Relaxed structures: Im-3m Mo(110) on P63/mmc Ti2AlC(0001)

6 cells of Mo(110) on 5 of Ti2AlC(0001), with [1-1-1] along [1-100]; the film is strained by −1.1% and −3.1% in the plane and +1.4% along its normal. The learned potential PET-MAD placed the film on the substrate, for up to three pairs of terminations. DFT then relaxed up to 6 Å on each side of the interface, with the rest of the substrate held and the rest of the film rigid, and the same atoms of each slab alone.

The interface (Al10C10Mo36Ti20), relaxed in r2SCAN+rVV10:
76
Lattice="0 5.2862 0 -7.63 -2.6431 0 0 0 38.4" pbc="T T F"
Al -7.624 -0.883 6.702
Al -4.572 -0.883 6.702
Al -6.098 1.76 6.702
Al -3.046 1.76 6.702
Al -1.52 4.403 6.702
Ti -6.103 -1.762 8.934
Ti -7.629 0.881 8.934
Ti -4.577 0.881 8.934
Ti -1.525 0.881 8.934
Ti -3.051 3.524 8.934
C -6.103 -0.001 10.098
C -3.051 -0.001 10.098
C -7.629 2.642 10.098
C -4.577 2.642 10.098
C -1.525 2.642 10.098
Ti -7.629 -0.881 11.244
Ti -4.577 -0.881 11.244
Ti -6.103 1.762 11.244
Ti -3.051 1.762 11.244
Ti -1.525 4.405 11.244
Al -6.104 -1.762 13.493
Al -4.578 0.881 13.493
Al -1.526 0.881 13.493
Al -3.052 3.524 13.493
Al 0 3.524 13.493
Ti -7.627 -0.873 15.764
Ti -4.573 -0.888 15.775
Ti -6.101 1.768 15.76
Ti -3.051 1.753 15.779
Ti -1.532 4.415 15.771
C -7.612 -2.629 16.894
C -6.117 -0.001 16.893
C -3.036 0.003 16.932
C -4.576 2.62 16.909
C -1.534 2.666 16.901
Ti -6.068 -1.763 18.106
Ti -4.609 0.822 18.079
Ti -1.463 0.929 18.081
Ti -3.077 3.52 18.09
Ti -0.015 3.561 18.065
Mo -4.488 -1.006 20.524
Mo -6.998 -0.244 20.497
Mo -7.017 2.418 20.507
Mo -1.869 3.277 20.541
Mo -1.984 0.618 20.603
Mo -4.459 1.66 20.57
Mo -5.737 -1.94 22.802
Mo -3.177 -0.189 22.813
Mo -5.737 0.696 22.834
Mo -0.639 1.554 22.829
Mo -3.198 2.463 22.816
Mo -0.638 4.195 22.795
Mo -4.46 -1.071 25.081
Mo -7.001 -0.194 25.066
Mo -1.915 0.688 25.066
Mo -4.462 1.572 25.066
Mo -7.003 2.453 25.088
Mo -1.913 3.331 25.073
Mo -5.73 -1.952 27.348
Mo -3.187 -0.19 27.348
Mo -5.73 0.691 27.348
Mo -0.643 1.572 27.348
Mo -3.187 2.453 27.348
Mo -0.643 4.215 27.348
Mo -4.457 -1.07 29.602
Mo -7 -0.189 29.602
Mo -1.914 0.692 29.602
Mo -4.457 1.573 29.602
Mo -7 2.454 29.602
Mo -1.914 3.335 29.602
Mo -5.73 -1.953 31.787
Mo -3.187 -0.191 31.787
Mo -5.73 0.691 31.787
Mo -0.643 1.572 31.787
Mo -3.187 2.453 31.787
Mo -0.643 4.215 31.787

The strained slab of Im-3m Mo(110) alone (Mo36), relaxed in r2SCAN+rVV10:
36
Lattice="0 5.2862 0 -7.63 -2.6431 0 0 0 25.6" pbc="T T F"
Mo -4.476 -1.082 7.196
Mo -7.019 -0.201 7.196
Mo -1.933 0.68 7.196
Mo -4.475 1.561 7.196
Mo -7.019 2.442 7.196
Mo -1.933 3.323 7.196
Mo -5.728 -1.951 9.386
Mo -3.185 -0.188 9.387
Mo -5.728 0.693 9.387
Mo -0.642 1.574 9.386
Mo -3.185 2.455 9.386
Mo -0.642 4.217 9.386
Mo -4.459 -1.07 11.655
Mo -7.002 -0.189 11.655
Mo -1.915 0.692 11.656
Mo -4.459 1.573 11.656
Mo -7.002 2.454 11.656
Mo -1.915 3.335 11.655
Mo -5.733 -1.953 13.923
Mo -3.19 -0.191 13.923
Mo -5.733 0.69 13.923
Mo -0.647 1.571 13.923
Mo -3.19 2.452 13.923
Mo -0.647 4.214 13.923
Mo -4.46 -1.071 16.177
Mo -7.004 -0.19 16.177
Mo -1.917 0.691 16.177
Mo -4.46 1.572 16.177
Mo -7.004 2.453 16.177
Mo -1.917 3.334 16.177
Mo -5.733 -1.954 18.361
Mo -3.19 -0.192 18.361
Mo -5.733 0.689 18.361
Mo -0.647 1.57 18.361
Mo -3.19 2.451 18.361
Mo -0.647 4.213 18.361

The interface (Al10C10Mo36Ti20), relaxed in r2SCAN+rVV10:
76
Lattice="0 5.2862 0 -7.63 -2.6431 0 0 0 38.4" pbc="T T F"
Ti -7.629 -0.884 6.817
Ti -4.577 -0.883 6.817
Ti -6.103 1.76 6.817
Ti -3.051 1.76 6.817
Ti -1.525 4.403 6.817
C -6.102 -0.003 7.967
C -3.05 -0.003 7.967
C -7.628 2.64 7.967
C -4.576 2.64 7.967
C -1.524 2.64 7.967
Ti -6.101 -1.765 9.116
Ti -7.627 0.878 9.116
Ti -4.575 0.878 9.116
Ti -1.523 0.878 9.116
Ti -3.049 3.522 9.116
Al -4.578 -0.881 11.374
Al -6.104 1.762 11.374
Al -3.052 1.762 11.374
Al 0 1.762 11.374
Al -1.526 4.405 11.374
Ti -6.122 -1.774 13.635
Ti -4.568 0.862 13.632
Ti -1.519 0.867 13.669
Ti -3.035 3.526 13.65
Ti -0.006 3.543 13.661
C -4.568 2.632 14.741
C -6.107 0.008 14.767
C -3.043 -0.029 14.81
C -1.53 2.661 14.807
C -0.008 5.279 14.836
Ti -4.626 -0.916 15.897
Ti -3.057 1.734 15.905
Ti -6.043 1.779 15.934
Ti -0.002 1.796 15.914
Ti -1.526 4.4 16.045
Al -6.538 -1.827 18.227
Al -4.141 0.334 18.229
Al -7.05 0.836 18.248
Al -3.953 2.951 18.226
Al -1.532 1.6 18.256
Mo -5.312 -0.845 20.416
Mo -0.295 -0.028 20.445
Mo -5.395 1.801 20.372
Mo -2.829 0.964 20.489
Mo -0.27 2.602 20.506
Mo -2.759 3.616 20.478
Mo -6.627 -1.746 22.693
Mo -4.09 0.038 22.7
Mo -6.617 0.905 22.699
Mo -1.542 1.791 22.728
Mo -4.084 2.684 22.693
Mo -1.538 4.435 22.708
Mo -5.351 -0.85 24.962
Mo -0.264 0.03 24.965
Mo -2.814 0.914 24.962
Mo -5.358 1.793 24.961
Mo -0.265 2.672 24.961
Mo -2.813 3.557 24.966
Mo -6.626 -1.731 27.238
Mo -4.083 0.031 27.238
Mo -6.626 0.912 27.238
Mo -1.539 1.793 27.238
Mo -4.083 2.674 27.238
Mo -1.539 4.436 27.238
Mo -5.353 -0.849 29.493
Mo -0.266 0.032 29.493
Mo -2.81 0.913 29.493
Mo -5.353 1.794 29.493
Mo -0.266 2.675 29.493
Mo -2.81 3.556 29.493
Mo -6.626 -1.732 31.677
Mo -4.083 0.03 31.677
Mo -6.626 0.911 31.677
Mo -1.539 1.792 31.677
Mo -4.083 2.673 31.677
Mo -1.539 4.435 31.677
